Relaxed surfaces of Pd4ZnAl3 (R3)

Miller indices refer to the conventional cell with roughly a = 6.9 Å, c = 8.4 Å. A slab's termination, or an adsorbate's site, needn't be the most stable one. Unless it was free, the lattice is the bulk crystal's, which may come from another functional.

A (10-11) slab (9 Al, 12 Pd and 3 Zn atoms), relaxed in r2SCAN with the first 8 atoms held:
24
Lattice="4.8647 0 0 0.0321 4.8646 0 0 0 27.4204" pbc="T T F"
Al 3.592 0.246 12.013
Pd 2.663 2.646 12.005
Al 0.27 2.661 12.949
Pd 1.2 0.185 12.972
Pd 3.637 1.208 14.402
Al 2.695 3.606 14.469
Zn 1.185 1.177 15.378
Pd 0.225 3.635 15.416
Al 3.61 0.103 7.311
Pd 2.711 2.59 7.269
Al 0.285 2.632 8.041
Pd 1.178 0.178 8.054
Pd 3.637 1.167 9.597
Al 2.635 3.571 9.626
Zn 1.173 1.133 10.509
Pd 0.189 3.597 10.529
Al 3.619 0.282 16.872
Pd 2.687 2.681 16.881
Pd 1.239 0.222 17.808
Al 0.27 2.686 17.808
Pd 3.64 1.178 19.267
Al 2.71 3.577 19.388
Pd 0.265 3.663 20.123
Zn 1.204 1.271 20.179

A (10-11) slab (9 Al, 12 Pd and 3 Zn atoms), relaxed in r2SCAN with the first 8 atoms held:
24
Lattice="4.8647 0 0 0.0321 4.8646 0 0 0 27.4432" pbc="T T F"
Pd 3.605 1.176 12.005
Al 2.662 3.575 12.072
Zn 1.153 1.145 12.981
Pd 0.193 3.603 13.018
Al 3.592 0.246 14.48
Pd 2.663 2.646 14.472
Pd 1.2 0.185 15.439
Al 0.27 2.661 15.416
Pd 3.522 1.149 7.296
Al 2.606 3.644 7.354
Zn 1.094 1.085 8.017
Pd 0.179 3.534 8.154
Al 3.6 0.213 9.635
Pd 2.62 2.611 9.651
Pd 1.183 0.171 10.554
Al 0.239 2.645 10.564
Pd 3.644 1.195 16.885
Al 2.674 3.589 16.94
Zn 1.203 1.18 17.817
Pd 0.191 3.635 17.834
Al 3.546 0.264 19.407
Pd 2.682 2.686 19.356
Al 0.25 2.555 20.111
Pd 1.114 0.163 20.208

A (11-23) slab (15 Al, 20 Pd and 5 Zn atoms), relaxed in r2SCAN with the first 8 atoms held:
40
Lattice="4.8647 0 0 -0.0321 10.8491 0 0 0 23.6651" pbc="T T F"
Pd 3.605 2.543 11.503
Al 2.63 7.892 11.502
Pd 2.631 5.329 11.731
Al 3.56 10.76 11.765
Zn 1.153 1.653 11.907
Pd 0.161 7.056 11.947
Pd 1.168 9.873 12.134
Al 0.238 4.488 12.163
Pd 3.501 0.342 7.279
Al 2.536 5.673 7.28
Al 3.602 8.643 7.443
Pd 2.56 3.175 7.475
Zn 1.001 10.309 7.482
Pd 0.103 4.914 7.595
Al 0.13 2.368 7.772
Pd 1.157 7.757 7.783
Pd 3.579 6.894 9.311
Al 2.618 1.4 9.359
Al 3.563 4.25 9.585
Pd 2.582 9.68 9.574
Zn 1.117 6.015 9.732
Pd 0.174 0.556 9.761
Pd 1.136 3.375 9.992
Al 0.205 8.823 10.014
Al 2.652 3.547 13.653
Pd 3.563 9.047 13.658
Pd 2.657 0.973 13.903
Al 3.559 6.408 13.929
Pd 0.172 2.71 14.12
Zn 1.129 8.168 14.082
Al 0.243 0.132 14.321
Pd 1.19 5.515 14.336
Pd 3.646 4.691 15.827
Al 2.596 10.031 15.906
Al 3.499 2.133 16.14
Pd 2.661 7.481 16.051
Pd 0.157 9.257 16.239
Zn 1.238 3.785 16.286
Pd 1.145 1.202 16.391
Al 0.226 6.75 16.374

A (3-1-21) slab (15 Al, 20 Pd and 5 Zn atoms), relaxed in r2SCAN with the first 12 atoms held:
40
Lattice="4.8647 0 0 -0.0963 10.9061 0 0 0 23.6494" pbc="T T F"
Pd 2.599 0.856 9.975
Al 3.496 6.287 10
Pd 0.129 1.72 11.486
Zn 1.057 7.218 11.48
Al 0.174 4.361 11.731
Pd 1.072 9.813 11.682
Al 2.598 2.577 11.888
Pd 3.508 8.075 11.949
Pd 2.567 5.21 12.145
Al 3.464 10.641 12.17
Zn 1.121 0.666 13.649
Pd 0.097 6.074 13.655
Pd 0.117 3.972 7.238
Zn 1.032 9.437 7.19
Pd 1.111 1.073 7.445
Al 0.052 6.489 7.446
Al 2.619 4.801 7.533
Pd 3.447 10.255 7.656
Al 3.551 1.913 7.769
Pd 2.505 7.366 7.821
Zn 1.094 2.857 9.325
Pd 0.06 8.269 9.28
Al 0.192 0.025 9.555
Pd 1.111 5.439 9.552
Al 2.542 9.107 9.728
Pd 3.539 3.707 9.782
Pd 1.124 3.275 13.858
Al 0.14 8.735 13.892
Pd 3.582 1.53 14.064
Al 2.539 6.91 14.06
Al 3.527 4.095 14.325
Pd 2.519 9.563 14.319
Zn 1.067 5.013 15.931
Pd 0.029 10.435 15.854
Pd 1.055 7.637 15.992
Al 0.266 2.107 16.065
Al 2.552 0.437 16.158
Pd 3.484 5.888 16.172
Pd 2.648 2.963 16.373
Al 3.487 8.375 16.388

A (01-12) slab (9 Al, 12 Pd and 3 Zn atoms), relaxed in r2SCAN with the first 11 atoms held:
24
Lattice="4.8647 0 0 0 6.857 0 0 0 23.9734" pbc="T T F"
Pd 3.605 4.143 9.925
Al 0.238 6.198 9.931
Zn 1.153 3.429 10.591
Al 3.592 1.731 11.01
Pd 1.2 1.008 11.642
Al 2.662 5.785 11.674
Pd 0.193 5.134 12.361
Pd 2.663 3.429 12.706
Pd 3.637 0.715 13.376
Al 0.27 2.769 13.382
Zn 1.185 0 14.042
Zn 0.815 6.761 7.311
Al 3.583 5.066 7.601
Pd 1.163 4.424 8.145
Al 2.56 2.329 8.323
Pd 0.108 1.734 8.864
Pd 2.634 6.849 9.216
Al 3.568 5.153 14.414
Pd 1.223 4.417 15.118
Al 2.668 2.327 15.177
Pd 0.22 1.762 15.788
Pd 2.71 6.847 16.119
Pd 3.709 4.177 16.626
Al 0.278 6.257 16.617
